Relaxed structures: Pm-3m HoRh(100) on Fm-3m CaO(100)

1 cell of HoRh(100) on 1 of CaO(100), with [001] along [011]; the film is strained by +0.4% and +0.4% in the plane and −0.4% along its normal. The learned potential PET-MAD placed the film on the substrate, for up to three pairs of terminations. DFT then relaxed up to 6 Å on each side of the interface, with the rest of the substrate held and the rest of the film rigid, and the same atoms of each slab alone.

The interface (8 Ca, 4 Ho, 8 O and 4 Rh atoms), relaxed in r2SCAN+rVV10:
24
Lattice="3.3892 0 0 0 3.3892 0 0 0 44.8" pbc="T T F"
Ca 1.695 1.692 7.21
O 3.389 3.386 7.242
O 1.694 1.694 9.586
Ca 0.001 3.388 9.576
O 0 0 11.968
Ca 1.695 1.695 11.968
Ca 0 0 14.365
O 1.695 1.695 14.365
O 0 0 16.761
Ca 1.695 1.695 16.761
Ca 0 0 19.158
O 1.695 1.695 19.158
Ca 1.695 1.695 21.542
O 0.001 0.001 21.551
Ca 0.001 0.001 23.95
O 1.696 1.696 23.866
Rh 1.697 1.696 26.027
Ho 0.003 0.002 27.398
Rh 1.698 1.697 29.118
Ho 0.005 0.003 30.724
Rh 1.7 1.698 32.405
Ho 0.009 0.007 34.108
Rh 1.697 1.696 35.895
Ho 0.005 0.004 37.467

The strained slab of Pm-3m HoRh(100) alone (4 Ho and 4 Rh atoms), relaxed in r2SCAN+rVV10:
8
Lattice="3.3892 0 0 0 3.3892 0 0 0 25.6" pbc="T T F"
Rh 1.704 1.7 7.241
Ho 0.009 0.005 8.459
Rh 1.705 1.701 10.211
Ho 0.011 0.007 11.792
Rh 1.706 1.701 13.473
Ho 0.015 0.01 15.176
Rh 1.703 1.7 16.963
Ho 0.011 0.007 18.535

The interface (8 Ca, 4 Ho, 8 O and 4 Rh atoms), relaxed in r2SCAN+rVV10:
24
Lattice="3.3892 0 0 0 3.3892 0 0 0 44.8" pbc="T T F"
Ca 1.695 1.692 7.094
O 3.389 3.386 7.125
O 1.694 1.694 9.47
Ca 0.001 3.388 9.46
O 0 0 11.852
Ca 1.695 1.695 11.852
Ca 0 0 14.248
O 1.695 1.695 14.248
O 0 0 16.645
Ca 1.695 1.695 16.645
Ca 0 0 19.041
O 1.695 1.695 19.041
O 0.001 0 21.44
Ca 1.696 1.695 21.421
Ca 0.002 0.001 23.788
O 1.697 1.695 23.871
Ho 1.698 1.695 26.306
Rh 0.004 0.001 27.779
Ho 1.701 1.697 29.604
Rh 0.006 0.002 31.236
Ho 1.701 1.696 32.916
Rh 0.003 0 34.551
Ho 1.696 1.69 36.326
Rh 0.001 3.384 37.638

The strained slab of Pm-3m HoRh(100) alone (4 Ho and 4 Rh atoms), relaxed in r2SCAN+rVV10:
8
Lattice="3.3892 0 0 0 3.3892 0 0 0 25.6" pbc="T T F"
Ho 1.706 1.697 7.163
Rh 0.011 0.002 8.664
Ho 1.706 1.697 10.487
Rh 0.011 0.001 12.126
Ho 1.706 1.696 13.807
Rh 0.009 3.389 15.442
Ho 1.702 1.69 17.217
Rh 0.006 3.384 18.529
